Relaxed structures: amorphous SiO2/HfO2 with an oxide layer of 50% La and 50% Yb

Each slab has the added oxide between SiO2 below and HfO2 above. Learned potentials melted, quenched and relaxed it. DFT then relaxed only its middle, for up to 12 steps.

A slab (Hf24La4O108Si24Yb4), relaxed in r2SCAN:
164
Lattice="10.5 0 0 0 10.5 0 0 0 29" pbc="T T F"
O 4.413 2.258 5.233
O 3.94 5.146 5.283
O 2.058 3.404 5.422
O 4.41 7.723 5.537
O 5.436 10.142 5.624
O 2.868 0.084 5.694
O 1.858 6.798 5.692
O 9.622 7.086 5.741
Si 3.628 3.621 5.767
O 0.536 1.276 5.931
O 7.02 7.79 5.899
Si 4.308 0.776 5.982
Si 3.434 6.524 6.019
O 0.703 9.109 6.112
Si 5.616 8.594 6.188
O 10.113 3.799 6.263
Si 0.883 2.815 6.351
O 7.891 5.193 6.372
Si 0.564 7.515 6.369
Si 1.424 10.497 6.43
Si 8.194 6.815 6.493
Si 8.693 3.921 7.036
O 8.135 2.381 7.084
O 3.928 3.719 7.356
O 4.317 1.161 7.573
O 3.536 6.479 7.629
O 5.439 8.671 7.805
O 1.507 2.741 7.867
O 0.491 7.145 7.965
O 1.609 0.13 8.052
O 6.822 0.281 8.101
O 8.406 7.182 8.073
Si 4.563 2.6 8.31
Si 7.302 1.797 8.368
O 6.127 2.892 8.408
O 8.848 4.271 8.597
Si 1.221 1.483 8.854
Si 3.746 5.714 9.008
Si 9.74 7.282 9.012
Si 6.03 9.64 8.955
O 10.289 1.655 9.532
O 5.014 5.08 9.574
O 9.764 8.68 9.816
O 4.823 10.329 9.847
O 7.881 1.887 9.865
O 4.152 2.429 9.863
O 2.44 5.846 9.887
O 6.735 8.622 9.977
Si 8.726 4.946 10.057
O 9.906 6.075 10.065
O 2.176 1.064 10.166
O 7.438 5.936 10.374
Si 3.768 0.932 10.491
Si 9.246 1.762 10.85
Si 7.062 7.376 10.971
O 8.852 3.821 11.166
O 8.768 0.136 11.274
Si 9.397 9.164 11.336
Si 2.224 5.758 11.532
O 1.358 4.51 11.91
O 8.235 8.089 11.867
O 1.729 7.224 11.951
O 5.895 7.184 12.039
O 4.027 0.96 12.053
O 10.142 2.055 12.189
La 5.281 3.411 12.188
O 3.742 5.743 12.191
O 0.094 9.053 12.38
O 6.78 1.934 12.733
La 6.441 10.379 12.875
Yb 10.045 4.212 13.064
Si 4.796 6.578 13.096
Si 0.719 7.706 13.131
La 1.714 1.449 13.399
O 10.116 6.538 13.366
O 3.911 3.078 13.842
O 4.438 7.919 13.896
O 5.476 5.433 14.009
O 0.907 3.296 14.423
O 8.404 4.717 14.445
O 7.966 9.524 14.393
O 1.463 8.158 14.457
La 8.072 6.962 14.589
O 0.234 0.013 14.799
O 5.266 10.122 15
O 2.774 0.434 15.263
Si 4.842 8.573 15.383
Hf 4.322 4.294 15.496
O 2.594 5.269 15.842
Hf 9.167 10.023 15.85
O 5.816 2.825 15.851
O 6.099 7.729 15.968
Hf 1.642 9.455 15.978
Hf 4.457 1.27 16.063
Yb 7.822 3.667 16.223
O 9.517 8.093 16.185
Hf 1.298 3.723 16.334
O 3.496 8.446 16.27
O 3.172 2.843 16.402
O 9.775 2.809 16.411
O 4.986 5.476 17.029
O 0.518 0.064 17.377
O 8.127 5.559 17.466
O 8.391 0.303 17.565
O 0.65 5.366 17.574
Yb 2.943 6.58 17.616
O 4.646 0.327 17.689
O 1.305 8.036 17.716
Hf 6.207 6.749 17.985
Hf 9.821 7.081 17.986
Hf 9.779 1.92 18.234
O 1.209 2.851 18.199
O 7.854 2.916 18.24
O 7.69 8.095 18.244
O 4.656 7.869 18.59
Yb 1.017 9.639 19.292
Hf 4.617 9.747 19.318
Hf 8.191 9.709 19.297
Hf 0.984 4.448 19.423
Hf 8.14 4.471 19.403
O 9.808 8.437 19.394
O 2.589 5.648 19.565
O 9.799 3.326 19.726
O 6.52 5.683 19.676
O 9.79 5.796 19.692
O 9.805 0.499 19.758
O 2.881 10.498 19.773
O 6.399 10.461 19.793
O 1.091 2.166 21.371
O 4.593 2.164 21.369
O 8.093 2.164 21.369
O 1.091 7.417 21.379
O 4.591 7.415 21.373
O 8.096 7.414 21.377
O 1.094 4.891 21.571
O 4.593 4.89 21.57
O 8.095 4.889 21.569
O 1.094 10.139 21.568
O 4.594 10.138 21.566
O 8.098 10.137 21.569
Hf 2.844 0.753 21.854
Hf 6.346 0.752 21.853
Hf 9.845 0.753 21.855
Hf 2.843 6.005 21.862
Hf 6.345 6.003 21.86
Hf 9.844 6.005 21.863
Hf 1.093 3.417 22.957
Hf 4.593 3.415 22.955
Hf 8.094 3.415 22.955
Hf 1.094 8.67 22.961
Hf 4.595 8.668 22.958
Hf 8.096 8.667 22.959
O 2.846 2.122 23.325
O 6.344 2.123 23.323
O 9.841 2.121 23.328
O 2.849 7.374 23.334
O 6.341 7.375 23.328
O 9.842 7.372 23.337
O 2.843 4.563 23.385
O 6.344 4.563 23.383
O 9.844 4.562 23.385
O 2.843 9.816 23.381
O 6.346 9.815 23.38
O 9.846 9.814 23.384

A slab (Hf24La4O108Si24Yb4), relaxed in r2SCAN:
164
Lattice="10.5 0 0 0 10.5 0 0 0 29" pbc="T T F"
O 0.461 9.756 5.015
O 0.655 1.933 5.121
O 9.621 7.134 5.21
O 3.019 0.403 5.448
O 9.746 4.379 5.514
Si 1.363 0.512 5.625
Si 9.87 8.713 5.709
O 8.379 9.39 5.699
Si 10.28 2.947 6.105
O 5.738 10.232 6.128
Si 9.252 5.818 6.158
Si 4.124 10.233 6.505
O 8.962 2.128 6.643
O 7.651 5.815 6.564
O 4.944 6.432 6.642
O 3.642 8.702 6.566
Si 7.14 9.61 6.756
O 2.16 6.698 7.105
O 1.25 0.537 7.241
O 0.056 8.493 7.162
Si 3.674 7.267 7.277
O 0.745 3.134 7.421
Si 6.43 6.566 7.356
O 6.796 8.162 7.419
O 10.139 5.967 7.515
Si 0.728 7.141 7.757
O 7.773 0.113 7.869
O 4.055 0.388 7.999
Si 8.644 1.46 8.095
Si 0.999 1.764 8.278
O 10.069 1.242 8.901
O 6.143 5.999 8.878
O 3.961 7.389 8.872
O 7.846 2.422 9.163
O 2.102 2.281 9.28
O 1.156 7.369 9.308
O 3.79 4.674 9.421
Si 4.327 0.669 9.561
Si 4.656 6.071 9.674
O 5.73 10.391 9.846
O 4.374 2.213 10.102
Si 3.121 3.315 10.108
O 9.431 8.2 10.268
O 3.174 10.378 10.322
Si 0.505 8.022 10.6
Si 8.078 2.089 10.735
O 8.083 0.367 10.837
Si 6.683 9.953 11.042
O 7.053 8.392 11.132
O 1.043 9.467 11.193
O 2.185 3.77 11.342
O 4.731 6.289 11.273
O 9.517 2.432 11.402
Si 8.433 7.586 11.451
O 6.842 2.472 11.703
O 8.628 6.045 11.694
Si 2.689 9.735 11.7
O 0.697 7.056 11.916
O 3.41 8.34 11.935
Yb 9.898 0.301 12.167
La 0.22 4.464 12.285
O 6.094 0.005 12.447
Si 4.194 7.071 12.66
O 9.177 8.497 12.761
O 2.661 0.217 12.924
Si 6.659 1.446 12.983
Si 0.027 7.677 13.342
O 8.144 1.183 13.57
O 3.099 6.345 13.608
O 5.443 7.582 13.57
O 0.056 0.693 13.999
O 5.588 2.047 13.97
O 1.002 8.658 14.123
O 10.14 6.355 14.153
O 10.47 3.517 14.565
Yb 1.904 0.212 14.884
O 3.106 2.315 14.941
Hf 9.28 1.502 15.316
Si 4.668 2.091 15.283
La 6.343 7.911 15.623
Yb 9.526 5.026 15.677
La 2.318 7.296 15.659
O 8.039 3.113 15.78
O 7.327 5.505 15.923
Yb 1.667 3.313 16.039
O 5.276 3.493 15.984
O 8.258 0.171 16.243
O 4.718 0.734 16.153
O 0.709 1.448 16.301
Si 6.806 3.987 16.315
O 4.503 7.118 16.301
O 1.024 5.403 16.368
O 1.953 9.568 16.739
O 2.5 3.985 17.94
O 6.686 4.131 17.95
O 6.293 9.472 17.907
O 9.697 4.271 17.966
La 4.514 5.489 18.034
Hf 0.929 0.235 18.127
O 2.496 6.786 18.148
O 9.768 9.507 18.107
Hf 4.708 0.376 18.201
O 2.825 1.278 18.204
O 6.366 1.53 18.178
O 9.655 1.532 18.18
O 6.575 6.829 18.172
O 9.734 6.753 18.18
Hf 8.05 0.172 18.296
Hf 0.945 5.432 18.493
Hf 8.113 5.539 18.676
O 4.301 9.223 19.351
Hf 2.757 2.738 19.637
Hf 6.221 8.181 19.596
Hf 9.809 8.193 19.642
O 1.205 9.245 19.599
Hf 6.322 2.814 19.717
Hf 9.754 2.815 19.686
O 4.546 3.831 19.681
Hf 2.752 8.002 19.73
O 7.979 9.225 19.807
O 0.984 3.969 19.901
O 0.991 1.448 20.04
O 8.05 4.03 20.014
O 4.61 1.376 20.087
O 8.023 1.459 20.132
O 4.547 6.801 20.1
O 0.962 6.724 20.155
O 8.088 6.77 20.207
O 2.776 2.61 21.773
O 6.278 2.611 21.773
O 9.779 2.609 21.775
O 2.779 7.86 21.771
O 6.282 7.862 21.77
O 9.781 7.862 21.769
O 2.778 0.083 21.966
O 6.28 0.085 21.967
O 9.778 0.082 21.969
O 2.779 5.334 21.968
O 6.277 5.333 21.968
O 9.776 5.333 21.97
Hf 1.028 1.197 22.257
Hf 4.529 1.198 22.255
Hf 8.03 1.199 22.258
Hf 1.028 6.447 22.253
Hf 4.528 6.449 22.254
Hf 8.026 6.447 22.255
Hf 2.778 3.861 23.358
Hf 6.276 3.861 23.357
Hf 9.777 3.861 23.359
Hf 2.778 9.111 23.355
Hf 6.279 9.112 23.355
Hf 9.778 9.109 23.356
O 1.028 2.565 23.73
O 4.527 2.565 23.727
O 8.029 2.567 23.73
O 1.028 7.816 23.724
O 4.53 7.817 23.725
O 8.028 7.816 23.726
O 1.028 5.007 23.78
O 4.528 5.007 23.782
O 8.024 5.007 23.784
O 1.029 10.257 23.783
O 4.528 10.257 23.779
O 8.028 10.258 23.784

A slab (Hf24La4O108Si24Yb4), relaxed in r2SCAN:
164
Lattice="10.5 0 0 0 10.5 0 0 0 29" pbc="T T F"
O 3.448 8.718 5.012
O 6.03 9.548 5.142
O 0.634 7.739 5.167
O 8.596 8.468 5.5
O 4.009 0.845 5.609
Si 2.166 7.961 5.738
Si 4.506 9.771 5.723
O 7.993 0.663 5.774
O 9.42 3.087 5.892
Si 7.485 9.611 5.915
O 9.349 5.873 5.984
O 2.666 6.396 5.964
O 3.148 3.468 6.076
Si 9.773 7.464 6.056
O 10.472 0.589 6.158
Si 9.185 1.55 6.452
Si 3.411 1.947 6.671
Si 9.834 4.478 6.697
Si 2.521 4.906 6.672
O 0.948 4.583 6.846
O 1.863 9.152 6.852
Si 1.078 0.036 7.214
O 2.069 1.305 7.329
O 4.611 9.432 7.321
O 7.209 9.273 7.478
O 10.144 7.732 7.633
O 4.399 2.02 7.968
O 3.348 5.159 8.03
O 8.902 1.745 8.052
O 9.188 4.302 8.186
Si 5.838 8.989 8.276
O 6.695 3.279 8.512
O 0.243 10.16 8.554
O 5.655 7.423 8.664
Si 8.304 3.077 8.79
Si 10.364 8.635 8.956
Si 5.317 2.641 9.134
Si 3.349 4.848 9.641
O 5.71 9.794 9.646
O 8.971 8.819 9.757
O 4.257 3.53 9.953
O 0.982 8.019 9.997
Si 4.927 7.359 10.182
O 5.888 1.7 10.338
O 1.895 4.839 10.271
O 3.603 8.341 10.309
O 8.553 2.973 10.37
O 4.308 5.906 10.392
Si 6.049 0.168 10.933
O 10.137 0.357 11.141
Si 2.188 8.399 11.078
Si 8.988 9.7 11.128
O 7.609 10.486 11.315
O 9.233 5.345 11.421
O 5.988 7.613 11.36
Si 8.571 3.886 11.705
O 1.974 9.884 11.705
Yb 0.807 5.587 11.841
Si 0.893 0.517 12.14
O 1.624 1.957 12.241
O 7.065 4.242 12.242
O 5.258 0.253 12.309
O 2.063 7.308 12.29
O 9.255 8.578 12.261
La 7.526 6.696 12.617
O 9.362 3.098 12.872
La 5.786 2.39 12.974
O 1.779 4.468 13.313
Si 2.174 2.912 13.495
O 0.272 0.196 13.642
O 3.751 2.725 13.697
O 10.038 6.471 13.911
Yb 9.825 8.671 14.271
O 7.669 8.34 14.412
La 2.825 6.831 14.698
O 7.645 1.417 14.842
O 1.369 2.25 14.805
Yb 9.63 2.434 14.754
O 5.86 6.014 14.962
O 1.485 8.829 15.032
Hf 1.455 0.25 15.472
Si 10.225 5.976 15.461
O 6.041 3.409 15.593
O 9.538 4.501 15.823
O 1.283 5.943 15.841
Si 5.436 4.866 16.003
O 10.112 0.581 16.182
O 9.545 7.348 16.222
La 6.754 7.907 16.217
O 3.846 4.716 16.326
Hf 6.592 1.66 16.408
O 3.08 0.312 16.597
O 4.348 7.753 16.691
O 5.888 10.44 17.52
O 8.021 2.213 17.625
O 5.826 5.245 17.63
O 8.112 6.183 17.93
O 8.237 9.375 17.853
Yb 9.372 4.228 18.027
O 0.092 2.405 18.093
O 2.917 2.529 18.063
O 5.368 2.467 18.07
O 0.285 9.434 18.084
Hf 9.535 0.638 18.151
Hf 4.001 0.767 18.244
O 0.149 5.967 18.177
Hf 4.03 4.196 18.317
Si 4.048 7.704 18.253
Hf 9.496 7.685 18.303
O 3.216 6.363 18.705
O 3.262 9.032 18.791
O 5.445 7.716 19.216
Hf 6.835 5.901 19.402
Hf 6.868 9.589 19.402
Hf 1.485 2.494 19.524
Hf 6.776 2.441 19.562
O 7.858 4.128 19.576
Hf 1.422 5.816 19.621
Hf 1.496 9.585 19.625
O 7.981 0.745 19.661
O 2.622 0.761 19.76
O 2.615 4.207 19.788
O 7.95 7.786 19.812
O 5.417 0.636 20.011
O 0.137 0.668 19.991
O 0.145 4.197 20.034
O 5.358 4.262 19.997
O 0.45 7.725 20.005
O 1.313 2.47 21.65
O 1.316 5.958 21.645
O 6.565 5.962 21.648
O 1.315 9.461 21.649
O 6.563 2.459 21.651
O 6.566 9.456 21.65
O 4.038 2.459 21.844
O 9.286 2.464 21.841
O 4.04 5.959 21.841
O 9.289 5.962 21.838
O 4.04 9.458 21.841
O 9.291 9.464 21.843
Hf 5.154 0.708 22.134
Hf 10.404 0.715 22.134
Hf 5.155 4.21 22.133
Hf 10.407 4.213 22.131
Hf 5.158 7.708 22.134
Hf 10.407 7.71 22.129
Hf 2.57 2.461 23.232
Hf 7.82 2.461 23.234
Hf 2.571 5.958 23.229
Hf 7.823 5.959 23.231
Hf 2.571 9.458 23.231
Hf 7.821 9.459 23.233
O 1.277 0.716 23.603
O 6.527 0.71 23.604
O 1.278 4.216 23.607
O 6.529 4.213 23.604
O 1.279 7.71 23.601
O 6.53 7.711 23.607
O 3.717 0.707 23.657
O 8.968 0.712 23.659
O 3.72 4.209 23.657
O 8.97 4.211 23.657
O 3.72 7.708 23.657
O 8.971 7.709 23.654

A slab (Hf24La4O108Si24Yb4), relaxed in r2SCAN:
164
Lattice="10.5 0 0 0 10.5 0 0 0 29" pbc="T T F"
O 6.463 9.793 5.127
O 0.962 0.732 5.181
O 8.982 10.395 5.188
O 3.79 0.089 5.409
O 9.45 2.54 5.429
O 8.366 7.775 5.365
O 7.145 3.904 5.508
O 9.337 5.275 5.738
Si 7.912 9.303 5.706
Si 9.97 1.032 5.788
O 4.889 5.607 5.811
O 4.597 8.189 5.855
Si 2.286 0.317 6.045
Si 5.062 9.721 5.965
O 4.737 3.018 6.051
Si 8.681 3.822 6.076
Si 5.747 4.28 6.243
Si 9.066 6.73 6.42
Si 4.341 6.861 6.716
O 0.046 7.358 6.75
O 1.889 9.407 6.756
O 2.49 1.681 6.918
O 2.732 6.909 7.061
Si 3.699 2.698 7.241
Si 1.471 7.931 7.314
O 7.829 9.237 7.34
O 9.979 0.842 7.404
O 5.452 10.163 7.504
O 8.748 3.639 7.696
O 8.011 6.479 7.68
O 3.157 4.156 7.781
O 6.177 4.528 7.794
O 5.326 6.929 8.026
O 0.675 4.201 8.42
Si 6.609 5.971 8.4
Si 6.807 9.943 8.394
O 4.516 2.015 8.46
O 7.676 0.816 8.685
Si 9.308 0.773 8.888
O 1.458 7.869 8.947
Si 9.727 3.646 8.962
Si 2.139 4.198 9.023
O 9.775 2.182 9.615
O 9.837 10.024 9.704
O 2.438 2.869 9.853
O 6.484 9.402 9.883
Si 3.968 2.257 10.011
O 2.416 5.467 9.973
O 6.847 6.016 10.001
O 9.149 4.641 10.118
Si 2.215 7.1 10.18
O 3.764 7.398 10.572
O 4.9 3.333 10.726
O 3.572 1.021 11.012
Si 8.047 5.385 11.021
Yb 4.828 5.362 11.189
Si 6.795 10.046 11.408
O 1.34 7.487 11.457
Yb 10.304 9.029 11.467
O 6.78 1.134 11.565
O 8.859 6.548 11.863
O 8.19 9.355 11.941
O 1.538 10.137 11.942
O 7.061 4.599 11.98
Si 2.38 0.985 12.166
O 1.456 2.267 12.425
O 5.694 9.398 12.441
La 3.524 8.593 12.594
O 5.272 6.798 12.722
O 0.376 5.239 12.994
La 6.404 2.664 13.136
O 4.399 4.5 13.179
Hf 0.115 3.337 13.376
Si 9.805 6.373 13.356
O 3.285 0.626 13.5
La 7.271 7.816 13.485
O 10.13 7.959 13.603
O 8.8 2.723 13.729
Si 4.764 5.844 14.009
O 8.73 5.903 14.44
O 3.563 6.823 14.521
O 6.041 5.706 14.95
Si 2.985 0.351 15.12
O 9.362 0.299 15.206
O 0.352 3.181 15.25
O 1.747 9.756 15.276
O 4.254 9.897 15.537
O 6.915 1.976 15.557
O 8.144 8.277 15.555
Hf 10.143 9.031 15.648
O 2.769 1.783 15.799
Hf 9.032 2.157 15.812
O 1.056 7.41 16.221
Yb 3.21 8.091 16.169
Yb 7.5 6.077 16.452
La 6.832 9.86 16.715
O 5.718 7.746 16.918
Hf 1.642 2.97 16.982
O 8.265 3.879 17.118
O 0.077 1.782 17.27
O 1.171 4.948 17.411
Hf 6.418 2.519 17.474
O 5.096 3.991 17.499
Si 0.571 6.449 17.458
O 9.418 6.524 17.474
O 9.688 9.352 17.531
O 8.12 1.182 17.772
O 5.244 0.969 17.914
O 3.495 7.73 18.182
O 2.447 2.292 18.549
O 6.881 5.888 18.732
O 0.894 7.367 18.808
O 7.315 8.678 18.827
Hf 9.743 0.898 18.867
Hf 5.55 7.69 18.899
O 2.051 10.213 19.079
Hf 8.614 4.411 19.233
Hf 9.16 7.998 19.174
Hf 3.703 0.97 19.299
O 6.959 3.304 19.337
Hf 5.287 4.444 19.392
Hf 2.421 8.423 19.638
O 9.716 2.746 19.723
O 4.484 9.438 19.838
O 9.486 6.108 19.943
O 4.584 6.236 19.939
O 9.9 9.685 19.949
O 4.547 2.685 19.974
O 3.231 0.941 21.519
O 8.484 0.947 21.505
O 3.232 4.43 21.526
O 8.485 4.442 21.505
O 3.235 7.928 21.519
O 8.487 7.94 21.503
O 0.509 0.943 21.715
O 5.755 0.942 21.703
O 0.51 4.441 21.718
O 5.757 4.441 21.709
O 0.513 7.943 21.71
O 5.758 7.939 21.699
Hf 4.637 2.69 22.005
Hf 9.894 2.693 21.997
Hf 4.64 6.189 22.004
Hf 9.895 6.193 21.993
Hf 4.642 9.689 21.996
Hf 9.897 9.692 21.994
Hf 1.977 0.939 23.106
Hf 7.226 0.943 23.088
Hf 1.975 4.438 23.11
Hf 7.229 4.443 23.09
Hf 1.977 7.938 23.104
Hf 7.228 7.942 23.085
O 0.825 2.69 23.534
O 3.268 2.683 23.483
O 6.077 2.692 23.524
O 8.516 2.696 23.462
O 0.825 6.193 23.53
O 3.267 6.187 23.478
O 6.077 6.196 23.524
O 8.517 6.196 23.457
O 0.826 9.69 23.532
O 3.269 9.684 23.467
O 6.077 9.692 23.518
O 8.516 9.693 23.455

A slab (Hf24La4O108Si24Yb4), relaxed in r2SCAN:
164
Lattice="10.5 0 0 0 10.5 0 0 0 30" pbc="T T F"
O 3.967 4.629 5.498
O 3.258 1.998 5.733
O 1.226 3.705 5.789
O 4.621 7.228 5.831
Si 2.859 3.557 6.093
O 6.643 5.344 6.161
Si 5.016 5.669 6.245
O 9.304 4.615 6.541
O 6.356 9.007 6.495
O 3.869 9.921 6.55
O 9.648 1.973 6.562
O 8.404 7.239 6.599
O 8.76 9.915 6.722
Si 10.417 3.417 6.772
Si 4.815 8.59 6.765
Si 8.084 5.656 6.926
Si 3.644 0.997 6.98
Si 7.81 8.662 7.127
Si 8.967 0.831 7.51
O 5.014 1.647 7.569
O 2.965 3.715 7.704
O 4.716 5.544 7.823
O 2.458 1.23 8.122
O 7.546 1.38 8.068
O 0.539 3.223 8.291
O 4.599 8.04 8.294
O 2.336 6.853 8.478
O 8.011 5.58 8.554
Si 6.07 1.26 8.716
Si 2.073 2.758 8.657
Si 3.93 6.607 8.721
O 9.85 0.458 8.805
O 7.625 8.585 8.761
O 5.637 10.237 9.084
O 10.43 6.488 9.278
O 0.984 8.976 9.37
Si 1.219 7.395 9.526
Si 9.036 5.793 9.811
Si 6.652 9.255 9.868
O 5.909 2.195 10.008
Si 0.3 10.297 9.952
O 2.532 3.159 10.121
O 4.049 6.205 10.294
O 9.388 4.365 10.452
O 1.38 0.752 10.751
O 7.373 10.318 10.842
O 9.043 1.839 10.921
O 6.154 8.128 10.913
O 8.299 6.636 10.993
O 1.732 7.181 11.05
O 9.844 9.835 11.186
Si 8.683 0.403 11.533
Si 5.957 2.566 11.598
Si 8.87 3.324 11.58
Si 3.079 3.494 11.57
Si 3.031 6.395 11.559
O 7.266 3.5 11.84
O 4.665 3.565 11.815
Si 7.166 7.299 11.918
O 2.564 4.927 12.13
Si 1.885 0.859 12.315
O 5.815 1.355 12.623
O 2.492 2.38 12.58
O 6.192 6.318 12.781
O 3.689 7.168 12.789
O 2.903 10.243 12.836
O 9.723 3.389 12.913
O 7.798 8.301 13.047
O 8.421 0.523 13.12
O 0.729 0.808 13.48
Si 4.994 6.916 13.727
Yb 6.438 10.23 13.851
O 9.715 6.31 14.047
O 5.355 8.362 14.387
Hf 9.685 0.257 14.649
Hf 8.839 7.828 14.76
O 0.083 8.965 14.753
Yb 2.202 10.029 14.801
La 3.612 3.66 14.935
La 9.947 4.346 14.891
O 4.616 5.899 14.933
O 3.064 1.451 15.438
O 8.112 9.768 15.355
O 5.918 0.826 15.595
O 9.374 1.949 15.839
O 7.727 4.045 16.032
O 1.8 4.443 16.097
O 7.805 6.989 16.257
O 0.687 0.324 16.483
O 3.503 9.539 16.464
Hf 4.333 0.883 16.841
Yb 7.16 2.143 16.762
La 5.015 7.646 16.755
O 4.844 2.978 16.888
Si 10.268 1.475 17.129
O 9.891 5.156 17.365
Hf 7.872 5.407 17.447
Hf 1.155 4.501 17.982
O 5.861 5.751 17.98
O 0.422 2.612 18.06
O 9.143 0.943 18.157
O 3.102 7.384 18.262
O 6.329 0.773 18.367
O 6.376 8.292 18.518
La 1.712 9.383 18.456
O 3.322 0.803 18.601
O 6.838 3.359 18.597
O 9.922 8.447 18.573
Hf 4.939 4.084 18.703
O 2.924 3.7 18.769
Yb 8.03 9.573 18.813
O 8.207 6.001 19.423
O 1.084 5.832 19.521
O 1.11 0.604 19.964
Hf 6.756 1.853 20.05
Hf 2.686 2.023 20.022
Hf 6.325 6.991 19.999
Hf 9.912 7.075 19.98
Hf 9.923 1.713 20.121
Hf 2.997 6.757 20.123
O 4.655 5.538 20.152
O 8.224 0.487 20.394
O 4.778 2.701 20.356
O 1.318 8.143 20.522
O 8.362 3.015 20.556
O 1.03 3.072 20.567
O 4.607 8.082 20.569
O 8.119 8.207 20.562
O 2.944 1.793 22.167
O 6.441 1.795 22.165
O 9.939 1.792 22.162
O 2.943 7.043 22.165
O 6.437 7.043 22.167
O 9.942 7.042 22.163
O 2.945 4.32 22.358
O 6.438 4.321 22.359
O 9.943 4.318 22.358
O 2.944 9.569 22.358
O 6.44 9.571 22.357
O 9.942 9.57 22.358
Hf 1.194 3.204 22.645
Hf 4.691 3.203 22.649
Hf 8.191 3.204 22.647
Hf 1.192 8.455 22.644
Hf 4.692 8.453 22.648
Hf 8.191 8.455 22.647
Hf 2.944 0.539 23.75
Hf 6.442 0.54 23.749
Hf 9.943 0.542 23.747
Hf 2.944 5.79 23.749
Hf 9.943 5.79 23.746
Hf 6.441 5.789 23.751
O 1.188 1.835 24.119
O 4.696 1.834 24.125
O 8.194 1.834 24.122
O 1.189 7.084 24.116
O 4.692 7.082 24.123
O 8.194 7.081 24.117
O 1.195 4.642 24.173
O 4.69 4.639 24.18
O 8.191 4.64 24.173
O 1.194 9.894 24.171
O 4.693 9.891 24.176
O 8.191 9.892 24.173

A slab (Hf24La4O108Si24Yb4), relaxed in r2SCAN:
164
Lattice="10.5 0 0 0 10.5 0 0 0 30" pbc="T T F"
O 2.502 4.258 5.409
O 5.231 5.897 5.631
O 10.445 3.09 5.827
Si 3.899 4.96 6.058
O 7.493 2.953 6.253
O 7.966 6.501 6.287
Si 1.437 3.488 6.422
O 4.702 3.563 6.386
Si 9.06 3.06 6.768
Si 6.396 6.218 6.775
O 0.376 6.528 6.8
O 3.147 6.063 7.031
O 2.119 2.193 7.086
Si 6.14 3.351 7.135
Si 9.309 6.097 7.17
O 9.16 4.525 7.412
O 5.918 7.503 7.63
O 6.425 4.864 7.712
Si 1.668 5.991 7.721
O 9.197 1.808 7.801
O 1.319 4.409 7.782
O 5.834 2.175 8.205
O 5.696 10.062 8.369
O 3.481 0.656 8.451
Si 2.323 1.757 8.638
O 9.209 6.753 8.619
Si 6.169 8.598 8.79
Si 5.029 0.92 8.869
O 7.749 8.847 8.981
O 0.892 1.212 9.16
O 1.892 6.64 9.201
Si 9.854 1.72 9.283
O 0.238 8.647 9.322
Si 9.152 8.149 9.476
O 2.82 2.751 9.896
O 9.743 3.179 10.003
Si 1.574 8.016 10.013
O 2.818 9.085 9.957
O 9.07 0.568 10.107
O 5.338 8.334 10.169
O 4.874 0.49 10.469
Si 4.234 9.409 10.698
O 8.967 8.474 11.059
Si 2.527 3.095 11.491
Si 10.163 3.616 11.505
Si 9.016 10.094 11.458
O 6.586 3.165 11.63
O 1.523 7.67 11.626
O 10.436 5.129 11.837
O 0.957 2.645 11.881
O 2.722 4.579 12.011
O 7.716 0.029 12.295
O 4.014 9.467 12.278
O 10.387 10.348 12.268
O 3.363 2.081 12.492
O 9.084 2.986 12.606
La 5.809 1.086 12.666
Si 7.539 3.657 12.786
Yb 1.44 5.792 13.143
Hf 2.217 8.846 13.109
O 7.815 5.157 13.336
O 1.966 0.203 13.696
Yb 10.37 1.335 13.766
O 6 6.964 13.799
Si 2.895 1.511 13.987
O 6.89 2.773 14.02
O 3.285 7.371 13.973
O 8.589 7.681 14.027
Si 7.487 6.479 14.243
O 0.692 8.244 14.289
O 4.283 1.215 14.724
O 1.719 2.315 14.786
Si 4.685 6.979 14.807
Si 9.675 8.6 14.81
O 9.381 10.225 14.82
O 0.801 5.244 15.129
O 4.543 5.491 15.417
Si 7.308 2.315 15.514
O 8.961 2.361 15.517
O 6.967 0.762 15.758
O 7.605 6.155 15.848
O 5.12 8.144 15.892
O 9.776 8.4 16.43
O 6.533 3.366 16.467
Si 1.525 5.398 16.585
O 2.711 10.175 16.688
O 2.66 4.216 16.789
O 1.967 6.955 16.825
Hf 8.843 0.309 16.869
Yb 2.046 1.847 16.94
La 4.986 10.468 16.89
Hf 4.694 4.191 17.018
Hf 1.259 8.84 16.983
La 8.86 4.386 17.074
O 0.287 0.343 17.206
Yb 6.625 7.466 17.339
O 4.1 2.109 17.635
O 0.482 4.985 17.823
O 5.524 5.806 17.88
O 7.632 9.482 17.858
O 8.373 1.933 17.987
O 1.124 2.48 18.68
O 4.802 8.041 18.868
O 1.05 8.746 18.881
O 8.042 7.151 19.03
O 4.456 4.092 19.081
O 5.526 0.435 19.239
O 8.198 4.234 19.246
Hf 4.61 6.029 19.691
Hf 4.437 2.184 19.819
Hf 1.13 4.104 19.83
O 2.445 5.771 19.834
Hf 8.133 9.09 19.846
O 8.958 0.369 19.955
O 3.176 0.49 20.038
Hf 8.159 2.273 19.959
La 0.889 0.622 20.154
Hf 1.131 7.269 20.243
Hf 4.534 9.463 20.23
O 10.311 5.664 20.359
Hf 8.186 5.806 20.455
O 6.306 2.681 20.642
O 9.974 2.937 20.706
O 2.703 3.087 20.726
O 6.237 5.72 20.675
O 9.809 8.332 20.746
O 2.841 8.332 20.788
O 6.424 8.825 20.793
O 1.095 1.718 22.336
O 4.593 1.718 22.336
O 8.095 1.721 22.335
O 1.097 6.969 22.338
O 4.594 6.969 22.339
O 8.098 6.97 22.338
O 1.101 4.246 22.532
O 4.6 4.245 22.532
O 8.1 4.247 22.53
O 1.099 9.494 22.532
O 4.599 9.494 22.532
O 8.099 9.496 22.529
Hf 2.849 3.13 22.822
Hf 6.35 3.131 22.82
Hf 9.85 3.132 22.82
Hf 2.849 8.381 22.823
Hf 6.349 8.382 22.821
Hf 9.849 8.382 22.822
Hf 1.099 0.467 23.92
Hf 4.6 0.467 23.92
Hf 8.1 0.468 23.918
Hf 1.101 5.717 23.922
Hf 4.601 5.715 23.922
Hf 8.101 5.716 23.921
O 2.846 1.76 24.295
O 6.347 1.761 24.291
O 9.847 1.761 24.291
O 2.852 4.568 24.347
O 6.352 4.57 24.346
O 9.851 4.57 24.346
O 2.846 7.01 24.297
O 6.347 7.011 24.294
O 9.849 7.011 24.295
O 2.85 9.819 24.346
O 6.351 9.82 24.345
O 9.849 9.82 24.346
